Relaxed structures from a DFT study of MgCp2 adsorbed on bare NiAl(110)

They can include metastable forms and reference structures, such as a clean host or a free molecule. Learned potentials proposed many of the starting structures, and made any amorphous part.

A slab (Al32C10H10MgNi32), relaxed in r2SCAN+rVV10 with the first 32 atoms held:
85
Lattice="11.4299 0 0 -5.7149 8.0822 0 0 0 27" pbc="T T F"
Al 1.429 0 5
Al 4.286 0 5
Al 7.144 0 5
Al 10.001 0 5
Ni 0 2.021 5
Ni 2.857 2.021 5
Ni 5.715 2.021 5
Ni 8.572 2.021 5
Al -1.429 4.041 5
Al 1.429 4.041 5
Al 4.286 4.041 5
Al 7.144 4.041 5
Ni -2.857 6.062 5
Ni 0 6.062 5
Ni 2.857 6.062 5
Ni 5.715 6.062 5
Ni 0 0 7.021
Ni 2.857 0 7.021
Ni 5.715 0 7.021
Ni 8.572 0 7.021
Al -1.429 2.021 7.021
Al 1.429 2.021 7.021
Al 4.286 2.021 7.021
Al 7.144 2.021 7.021
Ni -2.857 4.041 7.021
Ni 0 4.041 7.021
Ni 2.857 4.041 7.021
Ni 5.715 4.041 7.021
Al -4.286 6.062 7.021
Al -1.429 6.062 7.021
Al 1.429 6.062 7.021
Al 4.286 6.062 7.021
Al 1.417 -0.001 9.049
Al 4.28 0.002 9.035
Al 7.161 0.006 9.047
Ni 0.002 2.016 9.013
Ni 2.835 2.023 8.997
Ni 5.715 2.034 9.041
Ni 8.594 2.023 8.995
Al -1.412 4.061 9.011
Al 1.421 4.05 9.014
Ni -2.879 6.061 9.04
Ni 0.01 6.085 9.012
Ni 2.861 6.064 9.033
Al 4.285 8.079 9.019
Al 4.295 4.04 9.072
Al 7.122 4.044 9.059
Ni 5.717 6.056 9.11
Ni 5.717 0.025 10.946
Ni 2.779 4.032 10.926
Ni -2.805 4.074 10.892
Ni 0.019 4.072 10.931
Ni 8.637 0.01 11.001
Ni 11.38 0.003 10.981
Al 7.196 1.99 11.041
Ni -2.877 8.08 10.951
Al 1.406 2.006 11.147
Al 4.239 1.991 11.063
Al -1.419 2.079 11.067
Ni 5.726 4.026 11.099
Al -1.408 6.092 11.124
Al 4.244 6.051 11.133
Al -4.285 6.101 11.239
Al 1.427 6.099 11.151
C 5.921 3.989 13.216
H 6.12 2.929 13.339
Mg 10.115 0.268 13.351
H 7.991 4.812 13.54
C 6.924 4.996 13.53
H 3.724 4.011 13.625
C 4.668 4.538 13.633
H -0.983 3.37 13.797
C 6.281 6.084 14.125
C 4.889 5.806 14.174
H 8.008 2.359 14.307
C -1.199 2.476 14.364
H -4.658 6.981 14.474
C 8.949 1.945 14.634
H 4.123 6.386 14.673
C -0.239 1.641 14.989
H 0.831 1.791 14.982
C 9.109 0.781 15.424
C 10.499 0.605 15.656
H 8.312 0.17 15.822
H 5.231 7.906 16.255

A slab (Al32C10H10MgNi32), relaxed in r2SCAN+rVV10 with the first 32 atoms held:
85
Lattice="11.4299 0 0 -5.7149 8.0822 0 0 0 27" pbc="T T F"
Al 1.429 0 5
Al 4.286 0 5
Al 7.144 0 5
Al 10.001 0 5
Ni 0 2.021 5
Ni 2.857 2.021 5
Ni 5.715 2.021 5
Ni 8.572 2.021 5
Al -1.429 4.041 5
Al 1.429 4.041 5
Al 4.286 4.041 5
Al 7.144 4.041 5
Ni -2.857 6.062 5
Ni 0 6.062 5
Ni 2.857 6.062 5
Ni 5.715 6.062 5
Ni 0 0 7.021
Ni 2.857 0 7.021
Ni 5.715 0 7.021
Ni 8.572 0 7.021
Al -1.429 2.021 7.021
Al 1.429 2.021 7.021
Al 4.286 2.021 7.021
Al 7.144 2.021 7.021
Ni -2.857 4.041 7.021
Ni 0 4.041 7.021
Ni 2.857 4.041 7.021
Ni 5.715 4.041 7.021
Al -4.286 6.062 7.021
Al -1.429 6.062 7.021
Al 1.429 6.062 7.021
Al 4.286 6.062 7.021
Ni -0.007 2.012 9.036
Ni 2.855 1.997 9.004
Ni 5.725 2.012 9.037
Al 1.435 4.027 9.012
Al 4.277 4.026 9.01
Ni -2.859 6.044 9.04
Ni 0.006 6.052 8.988
Ni 2.859 6.067 9.026
Ni 5.706 6.054 8.994
Al -4.291 8.07 9.042
Al -1.429 8.071 9.04
Al 1.425 8.074 9.034
Al 4.291 8.075 9.03
Ni 8.572 1.998 9.106
Al -1.446 4.027 9.062
Al 7.162 4.027 9.062
Ni 0.053 4.027 10.908
Ni 2.854 4.011 10.913
Ni 5.661 4.016 10.902
Ni -2.857 8.05 10.953
Ni 2.864 8.047 10.968
Ni 0.011 8.074 10.956
Ni 5.694 8.07 10.962
Al 1.439 1.988 11.132
Al 4.268 1.992 11.131
Ni 8.572 4.029 11.056
Al 1.431 6.048 11.117
Al 4.286 6.035 11.113
Al -1.385 6.071 11.083
Al 7.096 6.071 11.078
Al 7.134 1.974 11.217
Al 10.018 1.981 11.198
H -2.9 4.488 12.851
C 8.549 3.424 13.174
Mg 2.983 7.581 13.523
H 6.381 3.079 13.577
H -0.714 3.169 13.628
C 7.403 2.738 13.672
C -1.726 2.797 13.714
H 1.931 4.604 13.677
H 4.589 4.887 13.813
C 2.458 5.32 14.291
C 3.863 5.471 14.36
C 7.857 1.716 14.524
C 9.271 1.754 14.551
H 7.218 1.078 15.119
H 9.918 1.157 15.179
C 1.873 6.243 15.191
C 4.15 6.48 15.312
H 0.815 6.358 15.383
H 5.136 6.807 15.61
C 2.92 6.943 15.836
H 2.802 7.701 16.598

A slab (Al32C10H10MgNi32), relaxed in r2SCAN+rVV10 with the first 32 atoms held:
85
Lattice="11.4299 0 0 -5.7149 8.0822 0 0 0 27" pbc="T T F"
Al 1.429 0 5
Al 4.286 0 5
Al 7.144 0 5
Al 10.001 0 5
Ni 0 2.021 5
Ni 2.857 2.021 5
Ni 5.715 2.021 5
Ni 8.572 2.021 5
Al -1.429 4.041 5
Al 1.429 4.041 5
Al 4.286 4.041 5
Al 7.144 4.041 5
Ni -2.857 6.062 5
Ni 0 6.062 5
Ni 2.857 6.062 5
Ni 5.715 6.062 5
Ni 0 0 7.021
Ni 2.857 0 7.021
Ni 5.715 0 7.021
Ni 8.572 0 7.021
Al -1.429 2.021 7.021
Al 1.429 2.021 7.021
Al 4.286 2.021 7.021
Al 7.144 2.021 7.021
Ni -2.857 4.041 7.021
Ni 0 4.041 7.021
Ni 2.857 4.041 7.021
Ni 5.715 4.041 7.021
Al -4.286 6.062 7.021
Al -1.429 6.062 7.021
Al 1.429 6.062 7.021
Al 4.286 6.062 7.021
Al 7.16 0.021 9.011
Al 9.994 0.01 9.014
Ni 0.003 2.024 9.032
Ni 5.695 2.022 9.04
Ni 8.583 2.046 9.012
Al -1.411 4.049 9.049
Al 1.426 4.04 9.019
Al 4.278 4.043 9.045
Al 7.139 4.046 9.035
Ni -2.857 6.078 9.041
Ni 0.02 6.067 8.994
Ni 2.859 6.058 9.014
Ni 5.696 6.067 8.997
Al 1.44 0.002 9.074
Al 4.265 0.006 9.061
Ni 2.861 2.02 9.108
Ni 5.769 0.036 10.893
Ni 8.591 0.033 10.929
Ni -2.856 4.07 10.947
Ni 5.637 8.078 10.928
Ni 2.813 4.048 10.975
Ni 5.699 4.043 10.95
Ni 0.067 4.056 11.003
Al -1.377 6.035 11.041
Al 1.388 2.016 11.133
Al 7.166 2.054 11.124
Al 7.099 6.039 11.067
Al 1.437 6.122 11.07
Al 4.266 6.051 11.145
Ni -2.844 8.079 11.104
Al -1.43 2.061 11.151
Al 4.29 2.066 11.238
C -2.636 8.059 13.229
H -2.436 6.998 13.342
Mg 1.684 4.317 13.36
H 5.152 0.796 13.542
C 4.085 0.98 13.539
H 0.883 0.004 13.643
C 1.829 0.527 13.652
H 2.154 7.415 13.774
C 3.448 2.067 14.143
C 2.056 1.793 14.198
H -0.348 6.535 14.196
C 1.873 6.542 14.345
H 3.947 2.958 14.499
C 0.556 6.08 14.569
H 1.292 2.375 14.699
C 2.764 5.669 15.018
H 3.84 5.765 15.054
C 0.625 4.922 15.382
C 1.994 4.68 15.672
H -0.217 4.357 15.755
H 2.377 3.887 16.298

A slab (Al32C10H10MgNi32), relaxed in rev-vdW-DF2 with the first 32 atoms held:
85
Lattice="11.5225 0 0 -5.7612 8.1476 0 0 0 27.2187" pbc="T T F"
Al 1.441 0 5.04
Al 4.321 0 5.04
Al 7.202 0 5.04
Al 10.082 0 5.04
Ni 0 2.037 5.04
Ni 2.88 2.037 5.04
Ni 5.761 2.037 5.04
Ni 8.641 2.037 5.04
Al -1.441 4.074 5.04
Al 1.441 4.074 5.04
Al 4.321 4.074 5.04
Al 7.202 4.074 5.04
Ni -2.88 6.111 5.04
Ni 0 6.111 5.04
Ni 2.88 6.111 5.04
Ni 5.761 6.111 5.04
Ni 0 0 7.078
Ni 2.88 0 7.078
Ni 5.761 0 7.078
Ni 8.641 0 7.078
Al -1.441 2.037 7.078
Al 1.441 2.037 7.078
Al 4.321 2.037 7.078
Al 7.202 2.037 7.078
Ni -2.88 4.074 7.078
Ni 0 4.074 7.078
Ni 2.88 4.074 7.078
Ni 5.761 4.074 7.078
Al -4.321 6.111 7.078
Al -1.441 6.111 7.078
Al 1.441 6.111 7.078
Al 4.321 6.111 7.078
Al 1.448 0 9.147
Al 4.297 0.006 9.132
Al 7.221 0.024 9.081
Al 10.074 0.011 9.085
Ni 0.004 2.043 9.102
Ni 5.738 2.039 9.108
Ni 8.653 2.065 9.082
Al -1.421 4.082 9.123
Al 1.439 4.072 9.097
Al 4.307 4.074 9.126
Al 7.195 4.077 9.111
Ni -2.882 6.127 9.113
Ni 0.022 6.115 9.062
Ni 2.883 6.106 9.083
Ni 5.739 6.113 9.066
Ni 2.881 2.034 9.187
Ni 5.816 0.039 10.972
Ni 8.664 0.038 11.019
Ni -2.878 4.103 11.039
Ni 5.74 4.074 11.046
Ni 5.678 8.139 11.015
Ni 0.067 4.085 11.1
Ni 2.828 4.079 11.082
Al -1.386 6.085 11.138
Al 1.396 2.022 11.233
Al 7.222 2.071 11.225
Al 7.154 6.087 11.167
Al 1.451 6.18 11.16
Ni -2.87 8.14 11.186
Al -1.441 2.078 11.254
Al 4.319 2.078 11.346
Al 4.296 6.099 11.251
C -2.669 8.13 13.332
Mg 1.526 4.359 13.439
H -2.465 7.061 13.434
H 5.177 0.8 13.646
C 4.103 0.989 13.644
C 1.841 0.528 13.772
H 1.688 7.525 13.841
H -4.873 8.146 13.764
C 2.07 1.798 14.319
C 3.464 2.078 14.252
C 1.552 6.617 14.426
H -0.673 6.361 14.472
H 3.964 2.98 14.604
H 1.306 2.382 14.832
C 0.314 6.008 14.757
C 2.593 5.849 15.017
H 3.658 6.067 14.96
C 0.583 4.862 15.553
C 1.996 4.774 15.725
H -0.162 4.206 16
H 2.52 4.029 16.32

A slab (Al32C10H10MgNi32), relaxed in vdW-DF2 with the first 32 atoms held:
85
Lattice="11.7522 0 0 -5.8761 8.3101 0 0 0 27.7614" pbc="T T F"
Al 1.469 0 5.141
Al 4.407 0 5.141
Al 7.346 0 5.141
Al 10.283 0 5.141
Ni 0 2.078 5.141
Ni 2.938 2.078 5.141
Ni 5.876 2.078 5.141
Ni 8.814 2.078 5.141
Al -1.469 4.155 5.141
Al 1.469 4.155 5.141
Al 4.407 4.155 5.141
Al 7.346 4.155 5.141
Ni -2.938 6.233 5.141
Ni 0 6.233 5.141
Ni 2.938 6.233 5.141
Ni 5.876 6.233 5.141
Ni 0 0 7.219
Ni 2.938 0 7.219
Ni 5.876 0 7.219
Ni 8.814 0 7.219
Al -1.469 2.078 7.219
Al 1.469 2.078 7.219
Al 4.407 2.078 7.219
Al 7.346 2.078 7.219
Ni -2.938 4.155 7.219
Ni 0 4.155 7.219
Ni 2.938 4.155 7.219
Ni 5.876 4.155 7.219
Al -4.407 6.233 7.219
Al -1.469 6.233 7.219
Al 1.469 6.233 7.219
Al 4.407 6.233 7.219
Ni 8.829 2.104 9.249
Ni 0.021 6.233 9.231
Ni 5.858 6.231 9.235
Al 4.372 0.003 9.335
Al 7.369 0.023 9.267
Al 10.28 0.009 9.275
Ni 0.013 2.082 9.27
Ni 2.932 2.075 9.335
Ni 5.851 2.077 9.266
Al -1.442 4.156 9.322
Al 1.47 4.152 9.301
Al 4.388 4.152 9.326
Al 7.336 4.152 9.305
Ni -2.939 6.241 9.285
Ni 2.943 6.22 9.255
Al -4.389 8.303 9.352
Ni 5.937 0.034 11.197
Ni 8.838 0.032 11.251
Ni 5.851 4.145 11.286
Ni -2.934 4.175 11.272
Ni 5.796 8.296 11.251
Al 1.432 2.047 11.448
Ni 2.884 4.149 11.358
Ni 0.076 4.157 11.37
Al -1.41 6.196 11.358
Al 7.292 6.2 11.402
Al 1.484 6.295 11.374
Al -1.468 2.11 11.487
Al 4.408 2.101 11.542
Al 7.367 2.104 11.457
Al 4.387 6.218 11.48
Ni -2.925 8.277 11.47
Mg 1.529 4.472 13.737
H -2.537 7.157 13.777
C -2.725 8.222 13.762
H 5.256 0.696 14.021
C 4.196 0.88 14.102
C 1.922 0.455 14.285
H 1.423 7.684 14.267
H -4.912 8.266 14.268
C 3.598 1.956 14.762
C 1.418 6.756 14.816
C 2.192 1.695 14.869
H -0.759 6.278 15.007
H 4.117 2.827 15.135
C 0.268 6.012 15.201
H 3.595 6.399 15.187
C 2.571 6.075 15.301
H 1.468 2.295 15.398
C 0.705 4.865 15.927
C 2.136 4.91 15.995
H 0.068 4.136 16.404
H 2.765 4.216 16.529
